Relaxed surfaces of Ti2MnNiGe2 (Pmn21)

Miller indices refer to the conventional cell with roughly a = 3.7 Å, b = 6.3 Å, c = 7.3 Å. A slab's termination, or an adsorbate's site, needn't be the most stable one. Unless it was free, the lattice is the bulk crystal's, which may come from another functional.

A (120) slab (20 Ge, 10 Mn, 10 Ni and 20 Ti atoms), relaxed in r2SCAN+rVV10:
60
Lattice="7.3614 0 0 0 9.6961 0 0 0 25.5746" pbc="T T F"
Ge 4.644 2.328 7.279
Ge 6.393 7.112 7.261
Ti 5.015 9.484 7.731
Ti 6.014 4.545 7.789
Mn 4.031 6.478 7.822
Mn 0.404 9.116 7.857
Ni 6.852 1.858 8.09
Ge 1.017 3.683 8.312
Ni 3.34 4.018 8.301
Ge 2.691 8.459 8.443
Ti 2.448 1.434 8.524
Ti 1.234 6.259 8.521
Ge 6.463 0.217 9.816
Ge 4.621 5.127 9.891
Ti 4.982 2.473 9.985
Ti 6.042 7.345 9.958
Ni 6.97 4.57 10.26
Mn 4.111 9.407 10.262
Mn 0.472 2.146 10.369
Ni 3.212 6.969 10.467
Ti 2.331 4.159 10.808
Ti 1.371 9 10.808
Ge 0.913 6.442 11.036
Ge 2.734 1.549 11.064
Ge 6.428 3.079 12.137
Ge 4.613 7.914 12.182
Ti 6.036 0.489 12.355
Ti 5.009 5.337 12.393
Mn 4.137 2.598 12.706
Ni 6.925 7.45 12.7
Ni 3.245 0.036 12.876
Mn 0.456 4.888 12.869
Ti 1.328 2.149 13.182
Ti 2.355 6.997 13.221
Ge 2.747 4.407 13.438
Ge 0.932 9.268 13.393
Ge 4.593 1.044 14.539
Ge 6.415 5.937 14.512
Ti 6.012 3.327 14.768
Ti 5.052 8.182 14.767
Ni 6.893 0.517 15.109
Mn 4.152 5.34 15.206
Ni 3.289 2.916 15.315
Mn 0.43 7.775 15.314
Ti 2.361 0.141 15.617
Ti 1.301 5.013 15.59
Ge 0.94 2.359 15.685
Ge 2.782 7.269 15.759
Ti 4.915 1.227 17.055
Ti 6.128 6.052 17.051
Ge 6.371 8.723 17.132
Ni 7.021 3.468 17.274
Ge 4.698 3.803 17.264
Ni 3.171 5.628 17.486
Mn 4.085 8.066 17.718
Mn 0.35 1.008 17.754
Ti 2.334 2.941 17.786
Ti 1.335 7.698 17.844
Ge 2.713 0.374 18.314
Ge 0.964 5.158 18.296

A (011) slab (12 Ge, 6 Mn, 6 Ni and 12 Ti atoms, net moment 1.6 μB), relaxed in r2SCAN+rVV10 with the first 12 atoms held:
36
Lattice="3.7036 0 0 0 9.6611 0 0 0 27.7709" pbc="T T F"
Ge 0 2.027 12.117
Ti 1.852 3.921 12.174
Ti 0 9.032 12.503
Ni 1.852 6.832 12.91
Ge 0 5.375 13.303
Mn 1.852 1.366 13.496
Ni 0 3.165 14.28
Ge 1.852 8.782 14.381
Mn 0 7.315 14.812
Ti 1.852 5.172 15.258
Ti 0 0.581 15.539
Ge 1.852 2.542 15.653
Ge 0 7.672 7.196
Ti 1.852 9.445 7.665
Ti 0 5.024 7.896
Ge 0 1.423 8.381
Ni 1.852 2.837 8.383
Mn 1.852 6.963 8.634
Ni 0 8.796 9.488
Ge 1.852 4.793 9.688
Mn 0 3.291 10.066
Ti 1.852 1.136 10.485
Ti 0 6.238 10.794
Ge 1.852 8.167 10.849
Ge 0 6.033 16.885
Ti 1.852 7.957 16.927
Ti 0 3.374 17.313
Ni 1.852 1.242 17.691
Ge 0 9.45 18.035
Mn 1.852 5.41 18.329
Ni 0 7.23 18.994
Ge 1.852 3.11 19.293
Mn 0 1.592 19.771
Ti 1.852 9.169 19.853
Ti 0 4.814 20.099
Ge 1.852 6.697 20.524

A (112) slab (20 Ge, 10 Mn, 10 Ni and 20 Ti atoms, net moment 1.1 μB), relaxed in r2SCAN+rVV10 with the first 20 atoms held:
60
Lattice="7.2708 0 0 -3.4977 9.7376 0 0 0 25.6557" pbc="T T F"
Ti 2.337 0.056 10.749
Ge 4.373 1.739 10.954
Ge 3.616 9.066 11.014
Ni 2.119 7.207 11.078
Ge 0.825 3.14 12.235
Ge -1.819 5.512 12.22
Mn -0.34 7.403 12.169
Ti 2.936 4.804 12.483
Ti 1.505 9.55 12.625
Ni 0.435 0.851 12.795
Mn 2.895 1.959 12.834
Ti 5.601 2.982 12.992
Ti 4.224 7.707 13.159
Ge 1.73 6.98 13.423
Ge -1.011 9.39 13.364
Ni 0.233 5.12 13.487
Ge 6.209 1.054 14.645
Ge 3.565 3.426 14.629
Mn 5.044 5.317 14.578
Ti 1.05 2.718 14.893
Ge 1.759 9.491 7.155
Mn -0.422 1.595 7.289
Ge 4.633 7.305 7.358
Mn -0.478 6.119 7.839
Ti -0.646 8.921 7.852
Ti 1.521 4.006 8.046
Ni 4.154 5.119 8.13
Ge -1.106 3.784 8.197
Ti 2.165 7.104 8.255
Ti 4.214 2.016 8.389
Ge 1.725 1.426 8.519
Ni -3.314 9.246 8.622
Mn 1.574 9.523 9.663
Ge 0.095 7.565 9.832
Ge 2.706 5.221 9.945
Ti -2.449 6.905 10.086
Ti -0.386 1.912 10.192
Mn 4.862 4.039 10.321
Ni 2.307 2.904 10.373
Ti 0.17 4.989 10.502
Ti -0.328 7.496 15.094
Ni 2.301 8.511 15.193
Mn -2.427 9.673 15.325
Ti 3.705 0.87 15.461
Ti 2.365 5.642 15.574
Ge -0.162 4.875 15.743
Ge 4.353 7.341 15.747
Ni 5.612 3.021 15.884
Mn 3.259 3.352 17.093
Ti 6.475 0.762 17.212
Ge 1.048 8.649 17.235
Ge 1.672 1.453 17.285
Ti 5.086 5.435 17.38
Ni 0.464 6.409 17.421
Ti -1.507 8.624 17.553
Ni 3.976 1.098 17.848
Ti 0.527 3.72 17.836
Mn 3.183 7.638 17.923
Ge 5.414 2.925 18.33
Ge 2.481 5.33 18.312

A (103) slab (24 Ge, 12 Mn, 12 Ni and 24 Ti atoms), relaxed in r2SCAN+rVV10 with the first 24 atoms held:
72
Lattice="6.2568 0 0 0 13.3281 0 0 0 25.7982" pbc="T T F"
Ti 1.348 3.25 11.441
Ti 4.908 9.914 11.441
Ge 0.079 5.57 11.591
Ge 6.178 12.234 11.591
Mn 5.556 1.221 11.732
Mn 0.701 7.886 11.732
Ni 2.463 5.865 12.036
Ni 3.794 12.529 12.036
Ge 3.15 1.498 12.15
Ge 3.106 8.162 12.15
Ti 4.508 3.826 12.311
Ti 1.749 10.49 12.311
Ti 1.348 0.162 13.487
Ti 4.908 6.826 13.487
Ge 0.079 2.483 13.637
Ge 6.178 9.147 13.637
Mn 0.701 4.798 13.778
Mn 5.556 11.462 13.778
Ni 2.463 2.778 14.081
Ni 3.794 9.442 14.081
Ge 3.106 5.075 14.196
Ge 3.15 11.739 14.196
Ti 4.508 0.739 14.357
Ti 1.749 7.403 14.357
Ge 0.036 5.058 7.302
Ge 6.221 11.722 7.301
Mn 0.626 0.757 7.439
Mn 5.631 7.421 7.44
Ti 4.708 3.046 7.685
Ti 1.549 9.711 7.687
Ge 3.079 1.091 7.945
Ge 3.178 7.755 7.945
Ni 4.003 5.528 8.125
Ni 2.255 12.193 8.125
Ti 1.727 3.374 8.33
Ti 4.53 10.037 8.33
Ti 1.415 6.307 9.304
Ti 4.842 12.971 9.304
Ge 6.178 1.947 9.526
Ge 0.08 8.611 9.527
Mn 5.636 4.314 9.668
Mn 0.621 10.979 9.668
Ni 3.776 2.269 10.024
Ni 2.481 8.933 10.025
Ge 3.194 4.569 10.123
Ge 3.063 11.233 10.122
Ti 1.769 0.266 10.279
Ti 4.488 6.931 10.279
Ti 4.93 3.734 15.563
Ti 1.326 10.398 15.563
Ge 6.166 6.073 15.729
Ge 0.09 12.737 15.729
Mn 0.644 1.779 15.888
Mn 5.612 8.443 15.889
Ge 3.069 1.972 16.135
Ni 3.784 6.312 16.125
Ge 3.187 8.636 16.135
Ni 2.472 12.977 16.125
Ti 1.753 4.357 16.494
Ti 4.503 11.02 16.494
Ti 4.895 0.82 17.467
Ti 1.361 7.485 17.467
Ni 3.808 3.508 17.797
Ni 2.448 10.172 17.797
Ge 6.155 3.022 17.985
Ge 0.101 9.686 17.986
Mn 5.567 5.427 18.086
Mn 0.689 12.091 18.086
Ti 1.764 1.275 18.221
Ti 4.493 7.939 18.221
Ge 3.047 5.673 18.413
Ge 3.209 12.337 18.413
